Relaxed structures: P63/mmc Mg(0001) on C2/m TaAs2(10-1)

14 cells of Mg(0001) on 4 of TaAs2(10-1), with [5-720] along [121]; the film is strained by +1.6% and −2.5% in the plane and +0.3% along its normal. The learned potential PET-MAD placed the film on the substrate, for up to three pairs of terminations. DFT then relaxed up to 6 Å on each side of the interface, with the rest of the substrate held and the rest of the film rigid, and the same atoms of each slab alone.

The interface (As64Mg70Ta32), relaxed in r2SCAN+rVV10:
166
Lattice="6.8122 8.6994 0 -6.8122 8.6994 0 0 0 40.32" pbc="T T F"
As -3.407 8.261 7.271
As -0.001 8.261 7.271
As 3.405 8.261 7.271
As -0.001 16.96 7.271
As -0.004 3.187 7.741
As -3.41 11.886 7.741
As -0.004 11.886 7.741
As 3.402 11.886 7.741
Ta -5.116 10.029 8.443
Ta -1.71 10.029 8.443
Ta 1.696 10.029 8.443
Ta 5.103 10.029 8.443
Ta -5.113 7.108 8.986
Ta -1.706 7.108 8.986
Ta 1.7 7.108 8.986
Ta 5.106 7.108 8.986
As -3.405 5.057 9.309
As 0.001 5.057 9.309
As 3.408 5.057 9.309
As 0.001 13.756 9.309
As -0.004 0.095 10.174
As -3.41 8.794 10.174
As -0.004 8.794 10.174
As 3.402 8.794 10.174
As -1.704 2.545 10.802
As 1.702 2.545 10.802
As -1.704 11.244 10.802
As 1.702 11.244 10.802
As -1.706 6.249 11.47
As 1.7 6.249 11.47
As -1.706 14.949 11.47
As 1.7 14.949 11.47
Ta -0.002 4.282 11.96
Ta -3.408 12.982 11.96
Ta -0.002 12.981 11.96
Ta 3.404 12.982 11.96
Ta 0 1.329 12.546
Ta -3.406 10.028 12.546
Ta 0 10.028 12.546
Ta 3.406 10.028 12.546
As -5.109 8.058 13.079
As -1.703 8.058 13.079
As 1.703 8.058 13.079
As 5.109 8.058 13.079
As -1.703 3.064 13.724
As 1.703 3.064 13.724
As -1.703 11.764 13.724
As 1.703 11.764 13.724
As -3.406 5.495 14.435
As 0 5.495 14.435
As 3.406 5.495 14.435
As 0 14.194 14.435
As 0 0.502 15.081
As -3.406 9.201 15.081
As 0 9.201 15.081
As 3.406 9.201 15.081
Ta -5.109 7.231 15.614
Ta -1.703 7.231 15.614
Ta 1.703 7.231 15.614
Ta 5.109 7.231 15.614
Ta -1.707 4.281 16.187
Ta 1.713 4.282 16.189
Ta -1.704 12.982 16.2
Ta 1.699 12.981 16.203
As 0.01 2.323 16.683
As -3.403 11.021 16.683
As -0.005 11.024 16.679
As 3.401 11.024 16.679
As 0.005 6.008 17.336
As -3.41 6.025 17.368
As 3.409 6.033 17.356
As -0.003 14.726 17.373
As -5.111 8.435 18.029
As -1.712 8.45 18.003
As 1.706 8.476 17.986
As 5.12 8.478 18.011
As -1.715 3.461 18.771
As 1.724 3.457 18.793
As -1.687 12.178 18.823
As 1.681 12.19 18.822
Ta -3.384 10.158 19.143
Ta -0.004 10.182 19.148
Ta 0.011 1.494 19.168
Ta 3.373 10.195 19.152
Ta 0.028 7.25 19.702
Ta 3.409 7.31 19.746
Ta -3.416 7.267 19.807
Ta -0.01 15.961 19.811
As -1.653 5.444 20.392
As 1.748 5.415 20.417
As -1.754 14.137 20.463
As 1.707 14.073 20.547
As -1.623 9.005 20.89
As 1.621 9.024 20.895
As -5.102 9.075 20.891
As 5.105 9.126 20.89
Mg -2.046 3.047 21.516
Mg -3.398 12.126 21.47
Mg 0.267 4.704 22.453
Mg -0.296 10.632 22.612
Mg 0.385 1.667 22.694
Mg -2.608 6.064 22.729
Mg 2.898 6.27 22.724
Mg -5.353 7.072 22.701
Mg 2.089 12.506 22.73
Mg -0.72 13.561 22.742
Mg 0.068 7.694 22.793
Mg -3.254 9.294 22.865
Mg 3.071 9.589 22.91
Mg 5.404 7.72 22.959
Mg 1.658 3.082 25.089
Mg -1.345 4.26 25.076
Mg 1.092 6.131 25.239
Mg -2.73 13.601 25.198
Mg -0.898 1.162 25.32
Mg -4.22 5.564 25.274
Mg -1.806 7.497 25.285
Mg -4.78 8.718 25.332
Mg 0.691 9.292 25.297
Mg -2.232 10.584 25.305
Mg 0.218 12.326 25.288
Mg 3.528 7.967 25.366
Mg 3.09 11.164 25.371
Mg -0.27 15.393 25.378
Mg 0.998 1.356 27.837
Mg -1.922 2.599 27.837
Mg 0.511 4.463 27.837
Mg -2.409 5.705 27.837
Mg 2.944 6.327 27.837
Mg -5.328 6.948 27.837
Mg 0.024 7.57 27.837
Mg 5.377 8.191 27.837
Mg -2.895 8.812 27.837
Mg 2.457 9.434 27.837
Mg -0.462 10.677 27.837
Mg -3.382 11.919 27.837
Mg 1.971 12.541 27.837
Mg -0.949 13.783 27.837
Mg -0.804 1.193 30.437
Mg 1.629 3.057 30.437
Mg -1.29 4.3 30.437
Mg -4.21 5.543 30.437
Mg 1.142 6.164 30.437
Mg -1.777 7.407 30.437
Mg 3.575 8.028 30.437
Mg -4.697 8.65 30.437
Mg 0.656 9.271 30.437
Mg -2.264 10.514 30.437
Mg 3.089 11.135 30.437
Mg 0.169 12.378 30.437
Mg -2.75 13.621 30.437
Mg -0.317 15.485 30.437
Mg 0.998 1.356 33.058
Mg -1.921 2.599 33.058
Mg 0.512 4.463 33.058
Mg -2.408 5.706 33.058
Mg 2.945 6.327 33.058
Mg -5.327 6.949 33.058
Mg 0.025 7.57 33.058
Mg 5.378 8.191 33.058
Mg -2.894 8.813 33.058
Mg 2.458 9.434 33.058
Mg -0.461 10.677 33.058
Mg -3.381 11.92 33.058
Mg 1.972 12.541 33.058
Mg -0.948 13.784 33.058

The strained slab of P63/mmc Mg(0001) alone (Mg70), relaxed in r2SCAN+rVV10:
70
Lattice="6.8122 8.6994 0 -6.8122 8.6994 0 0 0 24" pbc="T T F"
Mg 0.993 1.356 6.781
Mg -1.926 2.6 6.781
Mg 0.506 4.463 6.781
Mg -2.413 5.706 6.782
Mg 2.938 6.326 6.784
Mg -5.335 6.95 6.782
Mg 0.02 7.57 6.782
Mg 5.369 8.191 6.784
Mg -2.9 8.813 6.782
Mg 2.456 9.434 6.783
Mg -0.465 10.677 6.78
Mg -3.388 11.921 6.782
Mg 1.968 12.541 6.78
Mg -0.955 13.784 6.781
Mg -0.812 1.205 9.402
Mg 1.621 3.071 9.403
Mg -1.3 4.312 9.403
Mg -4.217 5.555 9.403
Mg 1.134 6.176 9.405
Mg -1.784 7.419 9.403
Mg 3.567 8.039 9.406
Mg -4.704 8.664 9.403
Mg 0.648 9.284 9.404
Mg -2.271 10.527 9.403
Mg 3.08 11.147 9.402
Mg 0.161 12.391 9.403
Mg -2.758 13.633 9.403
Mg -0.325 15.497 9.404
Mg 0.992 1.351 11.998
Mg -1.928 2.594 11.998
Mg 0.505 4.458 11.998
Mg -2.414 5.701 11.998
Mg 2.938 6.322 11.998
Mg -5.334 6.944 11.998
Mg 0.019 7.565 11.998
Mg 5.371 8.187 11.998
Mg -2.901 8.808 11.998
Mg 2.452 9.429 11.998
Mg -0.468 10.672 11.998
Mg -3.387 11.915 11.998
Mg 1.965 12.536 11.998
Mg -0.954 13.779 11.998
Mg -0.81 1.189 14.598
Mg 1.623 3.053 14.598
Mg -1.296 4.296 14.598
Mg -4.216 5.539 14.598
Mg 1.137 6.16 14.598
Mg -1.783 7.403 14.598
Mg 3.57 8.024 14.598
Mg -4.702 8.646 14.598
Mg 0.65 9.267 14.598
Mg -2.269 10.51 14.598
Mg 3.083 11.131 14.598
Mg 0.163 12.374 14.598
Mg -2.756 13.617 14.598
Mg -0.323 15.481 14.598
Mg 0.993 1.352 17.22
Mg -1.927 2.595 17.22
Mg 0.506 4.459 17.22
Mg -2.413 5.701 17.22
Mg 2.939 6.323 17.22
Mg -5.333 6.944 17.22
Mg 0.019 7.566 17.22
Mg 5.372 8.187 17.22
Mg -2.9 8.808 17.22
Mg 2.452 9.43 17.22
Mg -0.467 10.672 17.22
Mg -3.387 11.915 17.22
Mg 1.966 12.537 17.22
Mg -0.954 13.779 17.22
